Relaxed crystal structures

MnFe4CoSi2 (R3m), relaxed in r2SCAN:
{"group": "R3m", "cell": {"a": 3.968, "c": 19.505}, "sites": [["Si", "3a", 0, 0, 0], ["Fe", "3a", 0, 0, 0.126], ["Mn", "3a", 0, 0, 0.2546], ["Fe", "3a", 0, 0, 0.3827], ["Si", "3a", 0, 0, 0.5084], ["Co", "3a", 0, 0, 0.6308], ["Fe", "3a", 0, 0, 0.754], ["Fe", "3a", 0, 0, 0.8767]]}
